Relaxed crystal structures

Pd2ZrAl (Fm-3m), relaxed in r2SCAN+rVV10:
{"group": "Fm-3m", "cell": {"a": 6.404}, "sites": [["Zr", "4a", 0, 0, 0], ["Al", "4b", 0.5, 0.5, 0.5], ["Pd", "8c", 0.25, 0.25, 0.25]]}

Pd2HfAl (Fm-3m), relaxed in r2SCAN+rVV10:
{"group": "Fm-3m", "cell": {"a": 6.366}, "sites": [["Hf", "4a", 0, 0, 0], ["Al", "4b", 0.5, 0.5, 0.5], ["Pd", "8c", 0.25, 0.25, 0.25]]}

Ti6PdAl (Pm-3), relaxed in r2SCAN+rVV10:
{"group": "Pm-3", "cell": {"a": 5.065}, "sites": [["Al", "1a", 0, 0, 0], ["Pd", "1b", 0.5, 0.5, 0.5], ["Ti", "6f", 0.2517, 0, 0.5]]}

Ta6PdAl (Pm-3), relaxed in r2SCAN+rVV10:
{"group": "Pm-3", "cell": {"a": 5.155}, "sites": [["Al", "1a", 0, 0, 0], ["Pd", "1b", 0.5, 0.5, 0.5], ["Ta", "6f", 0.2505, 0, 0.5]]}

Ti6PdI (Pm-3), relaxed in PBE:
{"group": "Pm-3", "cell": {"a": 5.141}, "sites": [["I", "1a", 0, 0, 0], ["Pd", "1b", 0.5, 0.5, 0.5], ["Ti", "6f", 0.2588, 0, 0.5]]}

Tc2PdAl2 (I4/mmm), relaxed in PBE:
{"group": "I4/mmm", "cell": {"a": 3.02, "c": 15.581}, "sites": [["Pd", "2a", 0, 0, 0], ["Tc", "4e", 0, 0, 0.1995], ["Al", "4e", 0, 0, 0.3991]]}

Ti2Pd2Al (I4/mmm), relaxed in r2SCAN+rVV10:
{"group": "I4/mmm", "cell": {"a": 3.089, "c": 15.868}, "sites": [["Al", "2a", 0, 0, 0], ["Ti", "4e", 0, 0, 0.1964], ["Pd", "4e", 0, 0, 0.4081]]}

Pd2TiAl (Fm-3m), relaxed in r2SCAN+rVV10:
{"group": "Fm-3m", "cell": {"a": 6.192}, "sites": [["Ti", "4a", 0, 0, 0], ["Al", "4b", 0.5, 0.5, 0.5], ["Pd", "8c", 0.25, 0.25, 0.25]]}

TcPdAl2 (Fm-3m), relaxed in PBE:
{"group": "Fm-3m", "cell": {"a": 6.087}, "sites": [["Tc", "4a", 0, 0, 0], ["Pd", "4b", 0.5, 0.5, 0.5], ["Al", "8c", 0.25, 0.25, 0.25]]}

Zr6PdAl (Pm-3), relaxed in r2SCAN+rVV10:
{"group": "Pm-3", "cell": {"a": 5.475}, "sites": [["Al", "1a", 0, 0, 0], ["Pd", "1b", 0.5, 0.5, 0.5], ["Zr", "6f", 0.2525, 0, 0.5]]}

Zr4PdAl (I422), relaxed in r2SCAN+rVV10:
{"group": "I422", "cell": {"a": 6.832, "c": 5.22}, "sites": [["Pd", "2a", 0, 0, 0], ["Al", "2b", 0, 0, 0.5], ["Zr", "8j", 0.1543, 0.6543, 0.25]]}

Zr4PdAl (I422), relaxed in PBE:
{"group": "I422", "cell": {"a": 6.89, "c": 5.202}, "sites": [["Pd", "2a", 0, 0, 0], ["Al", "2b", 0, 0, 0.5], ["Zr", "8j", 0.1538, 0.6538, 0.25]]}

Hf4PdAl (I422), relaxed in r2SCAN+rVV10:
{"group": "I422", "cell": {"a": 6.738, "c": 5.177}, "sites": [["Pd", "2a", 0, 0, 0], ["Al", "2b", 0, 0, 0.5], ["Hf", "8j", 0.154, 0.654, 0.25]]}
